Relaxed structures: FrLiWO4

In FrLiWO4, one Li atom in 4 was replaced by Ni, Zn or Cd. All runs used one cell of 28 atoms, in which the atoms and the lattice relaxed.

FrLiWO4 (I-4), relaxed in r2SCAN (VASP):
{"group": "I-4", "cell": {"a": 5.979, "c": 8.383}, "sites": [["Fr", "2a", 0, 0, 0], ["Li", "2d", 0, 0.5, 0.75], ["O", "8g", 0.0463, 0.2397, 0.623], ["W", "2b", 0, 0, 0.5]]}

FrLiWO4 (I-4), relaxed in PBEsol (VASP):
{"group": "I-4", "cell": {"a": 5.951, "c": 8.297}, "sites": [["Fr", "2a", 0, 0, 0], ["Li", "2d", 0, 0.5, 0.75], ["O", "8g", 0.0608, 0.2378, 0.6245], ["W", "2b", 0, 0, 0.5]]}

FrLiWO4 (I-4), relaxed in BEEF-vdW (VASP):
{"group": "I-4", "cell": {"a": 6.081, "c": 8.592}, "sites": [["Fr", "2a", 0, 0, 0], ["Li", "2d", 0, 0.5, 0.75], ["O", "8g", 0.0341, 0.2394, 0.6209], ["W", "2b", 0, 0, 0.5]]}

Ni substituting for Li in FrLiWO4 (I-4), 1 in 4, spin-polarized, relaxed in r2SCAN (VASP):
{"group": "I-4", "cell": {"a": 8.555, "c": 16.348}, "sites": [["Fr", "8g", 0.2369, 0.2473, 0.3802], ["Li", "2a", 0, 0, 0], ["Li", "2b", 0, 0, 0.5], ["Li", "2c", 0, 0.5, 0.25], ["Ni", "2d", 0, 0.5, 0.75], ["O", "8g", 0.0928, 0.3516, 0.1786], ["O", "8g", 0.0963, 0.8353, 0.9341], ["O", "8g", 0.1202, 0.8569, 0.4342], ["O", "8g", 0.1278, 0.3324, 0.7054], ["W", "8g", 0.2464, 0.2478, 0.1284]]}

Ni substituting for Li in FrLiWO4 (I-4), 1 in 4, spin-polarized, relaxed in BEEF-vdW (VASP):
{"group": "I-4", "cell": {"a": 8.763, "c": 16.622}, "sites": [["Fr", "8g", 0.2378, 0.2547, 0.3793], ["Li", "2a", 0, 0, 0], ["Li", "2b", 0, 0, 0.5], ["Li", "2c", 0, 0.5, 0.25], ["Ni", "2d", 0, 0.5, 0.75], ["O", "8g", 0.1054, 0.3636, 0.1773], ["O", "8g", 0.1069, 0.8451, 0.9335], ["O", "8g", 0.1317, 0.8676, 0.4335], ["O", "8g", 0.1391, 0.3412, 0.7056], ["W", "8g", 0.2476, 0.2487, 0.1283]]}

Zn substituting for Li in FrLiWO4 (I-4), 1 in 4, relaxed in r2SCAN (VASP):
{"group": "I-4", "cell": {"a": 8.499, "c": 16.964}, "sites": [["Fr", "8g", 0.2356, 0.7429, 0.1213], ["Li", "2a", 0, 0, 0], ["Li", "2b", 0, 0, 0.5], ["Li", "2c", 0, 0.5, 0.25], ["O", "8g", 0.1013, 0.3435, 0.6834], ["O", "8g", 0.1073, 0.8427, 0.4406], ["O", "8g", 0.1127, 0.853, 0.934], ["O", "8g", 0.1191, 0.3578, 0.1865], ["W", "8g", 0.2455, 0.7511, 0.3766], ["Zn", "2d", 0, 0.5, 0.75]]}

Zn substituting for Li in FrLiWO4 (I-4), 1 in 4, relaxed in PBEsol (VASP):
{"group": "I-4", "cell": {"a": 8.462, "c": 16.762}, "sites": [["Fr", "8g", 0.234, 0.7421, 0.1205], ["Li", "2a", 0, 0, 0], ["Li", "2b", 0, 0, 0.5], ["Li", "2c", 0, 0.5, 0.25], ["O", "8g", 0.0918, 0.3328, 0.6835], ["O", "8g", 0.1003, 0.8326, 0.4422], ["O", "8g", 0.1031, 0.841, 0.9349], ["O", "8g", 0.1125, 0.3482, 0.1871], ["W", "8g", 0.2459, 0.7523, 0.3769], ["Zn", "2d", 0, 0.5, 0.75]]}

Zn substituting for Li in FrLiWO4 (I-4), 1 in 4, relaxed in BEEF-vdW (VASP):
{"group": "I-4", "cell": {"a": 8.673, "c": 17.36}, "sites": [["Fr", "8g", 0.2383, 0.745, 0.1222], ["Li", "2a", 0, 0, 0], ["Li", "2b", 0, 0, 0.5], ["Li", "2c", 0, 0.5, 0.25], ["O", "8g", 0.1077, 0.3425, 0.6815], ["O", "8g", 0.1087, 0.8439, 0.4398], ["O", "8g", 0.1182, 0.8563, 0.9338], ["O", "8g", 0.1198, 0.3605, 0.185], ["W", "8g", 0.243, 0.7487, 0.3773], ["Zn", "2d", 0, 0.5, 0.75]]}

Cd substituting for Li in FrLiWO4 (I-4), 1 in 4, spin-polarized, relaxed in r2SCAN (VASP):
{"group": "I-4", "cell": {"a": 8.558, "c": 17.068}, "sites": [["Cd", "2d", 0, 0.5, 0.75], ["Fr", "8g", 0.2252, 0.7564, 0.1233], ["Li", "2a", 0, 0, 0], ["Li", "2b", 0, 0, 0.5], ["Li", "2c", 0, 0.5, 0.25], ["O", "8g", 0.0767, 0.8091, 0.4512], ["O", "8g", 0.085, 0.3025, 0.6656], ["O", "8g", 0.1183, 0.3606, 0.1856], ["O", "8g", 0.1231, 0.854, 0.9365], ["W", "8g", 0.225, 0.7472, 0.3845]]}

Cd substituting for Li in FrLiWO4 (I-4), 1 in 4, spin-polarized, relaxed in PBEsol (VASP):
{"group": "I-4", "cell": {"a": 8.506, "c": 16.963}, "sites": [["Cd", "2d", 0, 0.5, 0.75], ["Fr", "8g", 0.2246, 0.7548, 0.1226], ["Li", "2a", 0, 0, 0], ["Li", "2b", 0, 0, 0.5], ["Li", "2c", 0, 0.5, 0.25], ["O", "8g", 0.0755, 0.8068, 0.4513], ["O", "8g", 0.0801, 0.3005, 0.6662], ["O", "8g", 0.1171, 0.3566, 0.1865], ["O", "8g", 0.1185, 0.8495, 0.9365], ["W", "8g", 0.2265, 0.7488, 0.3841]]}

Cd substituting for Li in FrLiWO4 (I-4), 1 in 4, spin-polarized, relaxed in BEEF-vdW (VASP):
{"group": "I-4", "cell": {"a": 8.713, "c": 17.657}, "sites": [["Cd", "2d", 0, 0.5, 0.75], ["Fr", "8g", 0.2303, 0.7566, 0.1231], ["Li", "2a", 0, 0, 0], ["Li", "2b", 0, 0, 0.5], ["Li", "2c", 0, 0.5, 0.25], ["O", "8g", 0.0773, 0.8133, 0.4475], ["O", "8g", 0.0945, 0.3095, 0.6632], ["O", "8g", 0.1189, 0.3627, 0.1845], ["O", "8g", 0.1325, 0.8622, 0.9369], ["W", "8g", 0.2238, 0.7434, 0.3846]]}
